Relaxed structures: Rb2LiVBr6

One point defect at a time was put into Rb2LiVBr6: Br vacancy; Rb vacancy; Li interstitial. The perfect cell has 30 atoms. Its lattice was held, and the atoms relaxed.

Rb2LiVBr6 (P-3m1), spin-polarized, relaxed in r2SCAN:
{"group": "P-3m1", "cell": {"a": 7.419, "c": 6.363}, "sites": [["Br", "6i", 0.1614, 0.3229, 0.7338], ["Li", "1a", 0, 0, 0], ["Rb", "2d", "1/3", "2/3", 0.2705], ["V", "1b", 0, 0, 0.5]]}

Rb2LiVBr6 (P-3m1), spin-polarized, relaxed in PBEsol:
{"group": "P-3m1", "cell": {"a": 7.296, "c": 6.283}, "sites": [["Br", "6i", 0.1623, 0.3245, 0.2662], ["Li", "1a", 0, 0, 0], ["Rb", "2d", "1/3", "2/3", 0.7272], ["V", "1b", 0, 0, 0.5]]}

A neutral Br vacancy in Rb2LiVBr6 (P-3m1), 30-atom cell, spin-polarized, relaxed in r2SCAN:
29
Lattice="-3.7095 -6.4251 6.3628 7.4191 0 6.3628 -3.7095 6.4251 6.3628" pbc="T T T"
V -0.153 -0.086 3.032
Br 0.142 -1.975 4.717
Br -1.539 1.171 4.722
Li -0.193 -0.12 6.493
Rb 0.076 -4.224 7.823
Br -3.709 -4.332 8.045
Br 5.525 -1.095 7.998
Br 1.795 -1.044 7.992
Br 0.048 2.051 8.005
Br -1.872 -1.053 8.074
Rb -3.689 2.124 8.112
Rb 3.747 2.211 8.215
Br -1.827 5.53 8.164
V 0.008 -0.044 9.541
Br 1.801 -5.437 11.008
Br -0.068 -2.173 11.023
Rb 3.599 -2.214 11.038
Br -5.661 1.143 11.048
Br -1.771 1.056 11.041
Rb 0.144 4.097 10.965
Rb -3.745 -1.926 11.076
Br 1.863 0.938 11.053
Br 3.754 4.383 11.111
Li 3.709 -6.318 12.682
Li -0.001 -0.079 12.719
Br -1.799 -1.09 14.393
Br -0.036 2.061 14.389
Br 1.79 -1.037 14.457
V -0.034 0.012 15.904

A neutral Br vacancy in Rb2LiVBr6 (P-3m1), 30-atom cell, spin-polarized, relaxed in PBEsol:
29
Lattice="-3.6478 -6.3182 6.2835 7.2957 0 6.2835 -3.6478 6.3182 6.2835" pbc="T T T"
V -0.153 -0.081 2.982
Br 0.181 -1.927 4.637
Br -1.571 1.122 4.655
Li -0.181 -0.11 6.416
Rb 0.105 -4.168 7.8
Br 5.418 -1.072 7.905
Br 1.77 -1.037 7.897
Br 0.044 2.02 7.914
Br -3.595 -4.256 8.003
Br -1.845 -1.057 7.988
Rb -3.636 2.07 8.006
Br -1.83 5.378 7.999
Rb 3.688 2.181 8.117
V 0.007 -0.04 9.428
Rb 0.153 4.034 10.809
Br 1.772 -5.324 10.899
Rb 3.525 -2.166 10.872
Br -0.069 -2.132 10.883
Rb -3.708 -1.882 10.915
Br 1.834 0.936 10.906
Br -5.556 1.134 10.9
Br -1.753 1.052 10.903
Br 3.678 4.292 10.956
Li 3.657 -6.244 12.522
Li 0.002 -0.056 12.567
Br -1.788 -1.059 14.231
Br -0.023 2.051 14.209
Br 1.775 -1.022 14.26
V -0.029 0.018 15.708

A neutral Rb vacancy in Rb2LiVBr6 (P-3m1), 30-atom cell, spin-polarized, relaxed in r2SCAN:
{"group": "R3", "cell": {"a": 12.85, "c": 19.089}, "sites": [["Br", "9b", 0.0005, 0.176, 0.9121], ["Br", "9b", 0.003, 0.1728, 0.2437], ["Br", "9b", 0.0043, 0.4943, 0.0901], ["Br", "9b", 0.1598, 0.3374, 0.7568], ["Br", "9b", 0.1615, 0.4907, 0.244], ["Br", "9b", 0.1638, 0.3341, 0.0882], ["Li", "9b", 0.0018, 0.3347, 0], ["Rb", "3a", 0, 0, 0.0882], ["Rb", "3a", 0, 0, 0.4232], ["Rb", "9b", 0.006, 0.668, 0.5756], ["V", "9b", 0.0008, 0.3339, 0.1664]]}

A neutral Rb vacancy in Rb2LiVBr6 (P-3m1), 30-atom cell, spin-polarized, relaxed in PBEsol:
{"group": "R3", "cell": {"a": 12.636, "c": 18.85}, "sites": [["Br", "9b", 0.0001, 0.4967, 0.089], ["Br", "9b", 0.0007, 0.1744, 0.2442], ["Br", "9b", 0.0023, 0.1721, 0.5776], ["Br", "9b", 0.0033, 0.4951, 0.4231], ["Br", "9b", 0.1622, 0.3375, 0.0897], ["Br", "9b", 0.1622, 0.4927, 0.5772], ["Li", "9b", 0.0001, 0.3325, 0], ["Rb", "3a", 0, 0, 0.4245], ["Rb", "3a", 0, 0, 0.7582], ["Rb", "9b", 0.0048, 0.6691, 0.9082], ["V", "9b", 0.0001, 0.3336, 0.4997]]}

A neutral Li interstitial in Rb2LiVBr6 (P-3m1), 30-atom cell, spin-polarized, relaxed in r2SCAN:
{"group": "P-1", "cell": {"a": 9.774, "b": 9.774, "c": 9.774, "alpha": 82.2, "beta": 82.2, "gamma": 82.2}, "sites": [["Br", "2i", 0.0737, 0.7416, 0.9217], ["Br", "2i", 0.0796, 0.2506, 0.3988], ["Br", "2i", 0.0837, 0.9283, 0.25], ["Br", "2i", 0.2417, 0.4133, 0.0735], ["Br", "2i", 0.25, 0.086, 0.9218], ["Br", "2i", 0.259, 0.5825, 0.4149], ["Br", "2i", 0.4083, 0.0886, 0.2402], ["Br", "2i", 0.4112, 0.5734, 0.7389], ["Br", "2i", 0.4261, 0.2558, 0.5768], ["Li", "1a", 0, 0, 0], ["Li", "1c", 0, 0.5, 0], ["Li", "2i", 0.3377, 0.3346, 0.3273], ["Rb", "2i", 0.0929, 0.3831, 0.6991], ["Rb", "2i", 0.2426, 0.9067, 0.5725], ["Rb", "2i", 0.4235, 0.761, 0.0945], ["V", "1h", 0.5, 0.5, 0.5], ["V", "2i", 0.1682, 0.1671, 0.161]]}

A neutral Li interstitial in Rb2LiVBr6 (P-3m1), 30-atom cell, spin-polarized, relaxed in PBEsol:
{"group": "P-1", "cell": {"a": 9.629, "b": 9.629, "c": 9.629, "alpha": 82.02, "beta": 82.02, "gamma": 82.02}, "sites": [["Br", "2i", 0.0715, 0.7484, 0.9155], ["Br", "2i", 0.085, 0.9214, 0.2504], ["Br", "2i", 0.0864, 0.2397, 0.4085], ["Br", "2i", 0.2504, 0.3999, 0.0796], ["Br", "2i", 0.2538, 0.5778, 0.4276], ["Br", "2i", 0.2582, 0.0791, 0.9258], ["Br", "2i", 0.4114, 0.0731, 0.2422], ["Br", "2i", 0.4164, 0.5854, 0.7405], ["Br", "2i", 0.4261, 0.259, 0.5901], ["Li", "1a", 0, 0, 0], ["Li", "1d", 0.5, 0, 0], ["Li", "2i", 0.3333, 0.3281, 0.3397], ["Rb", "2i", 0.0949, 0.4271, 0.7572], ["Rb", "2i", 0.2387, 0.9049, 0.5741], ["Rb", "2i", 0.3841, 0.6989, 0.0972], ["V", "1h", 0.5, 0.5, 0.5], ["V", "2i", 0.1666, 0.1614, 0.1682]]}
